Relaxed crystal structures

Rb3NbS4 (Pnma), relaxed in r2SCAN+rVV10:
{"group": "Pnma", "cell": {"a": 9.558, "b": 10.971, "c": 9.606}, "sites": [["Rb", "4c", 0.142, 0.25, 0.0855], ["Rb", "8d", 0.0509, 0.542, 0.2904], ["Nb", "4c", 0.2181, 0.25, 0.516], ["S", "4c", -0.0019, 0.25, 0.4224], ["S", "4c", 0.1998, 0.25, 0.752], ["S", "8d", 0.1669, 0.578, 0.9497]]}

Rb2PtC2 (P-3m1), relaxed in r2SCAN+rVV10:
{"group": "P-3m1", "cell": {"a": 5.335, "c": 5.2}, "sites": [["Pt", "1a", 0, 0, 0], ["C", "2c", 0, 0, 0.3783], ["Rb", "2d", "1/3", "2/3", 0.2835]]}

Rb2PdC2 (P-3m1), relaxed in r2SCAN+rVV10:
{"group": "P-3m1", "cell": {"a": 5.327, "c": 5.258}, "sites": [["Pd", "1a", 0, 0, 0], ["C", "2c", 0, 0, 0.38], ["Rb", "2d", "1/3", "2/3", 0.285]]}

CsRbPdC2 (P3m1), relaxed in r2SCAN+rVV10:
{"group": "P3m1", "cell": {"a": 5.476, "c": 5.265}, "sites": [["Pd", "1a", 0, 0, 0], ["C", "1a", 0, 0, 0.3781], ["C", "1a", 0, 0, 0.6178], ["Rb", "1b", "1/3", "2/3", 0.2937], ["Cs", "1c", "2/3", "1/3", 0.7323]]}

Rb2PdC2 (Pnnm), relaxed in r2SCAN+rVV10:
{"group": "Pnnm", "cell": {"a": 9.328, "b": 5.264, "c": 5.281}, "sites": [["Pd", "2a", 0, 0, 0], ["C", "4g", 0.0016, 0.3802, 0], ["Rb", "4g", 0.3337, 0.219, 0]]}

CsRbPdC2 (Pmn21), relaxed in r2SCAN+rVV10:
{"group": "Pmn2_1", "cell": {"a": 5.425, "b": 5.272, "c": 9.56}, "sites": [["Pd", "2a", 0, 0.7304, 0], ["C", "2a", 0, 0.1086, 0.0006], ["C", "2a", 0, 0.3478, 0.9984], ["Rb", "2a", 0, 0.9733, 0.3342], ["Cs", "2a", 0, 0.5288, 0.6678]]}

CsRbPdC2 (P-3m1), relaxed in r2SCAN+rVV10:
{"group": "P-3m1", "cell": {"a": 5.476, "c": 10.534}, "sites": [["Pd", "2c", 0, 0, 0.2489], ["C", "2c", 0, 0, 0.06], ["C", "2c", 0, 0, 0.4402], ["Rb", "2d", "1/3", "2/3", 0.8924], ["Cs", "2d", "1/3", "2/3", 0.3872]]}

Rb2PdC2 (Pbcn), relaxed in r2SCAN+rVV10:
{"group": "Pbcn", "cell": {"a": 5.266, "b": 10.689, "c": 9.214}, "sites": [["Pd", "4c", 0, 0.1223, 0.25], ["C", "8d", 0.3802, 0.1237, 0.2505], ["Rb", "8d", 0.2312, 0.3743, 0.4171]]}

Rb2PdC2 (P-31m), relaxed in r2SCAN+rVV10:
{"group": "P-31m", "cell": {"a": 9.239, "c": 5.265}, "sites": [["Pd", "1a", 0, 0, 0], ["Pd", "2d", "1/3", "2/3", 0.5], ["C", "2e", 0, 0, 0.3802], ["C", "4h", "1/3", "2/3", 0.1199], ["Rb", "6k", 0.3336, 0, 0.2384]]}

Rb2PdC2 (P-31m), relaxed in r2SCAN:
{"group": "P-31m", "cell": {"a": 9.343, "c": 5.273}, "sites": [["Pd", "1a", 0, 0, 0], ["Pd", "2d", "1/3", "2/3", 0.5], ["C", "2e", 0, 0, 0.3803], ["C", "4h", "1/3", "2/3", 0.1197], ["Rb", "6k", 0.3337, 0, 0.2388]]}
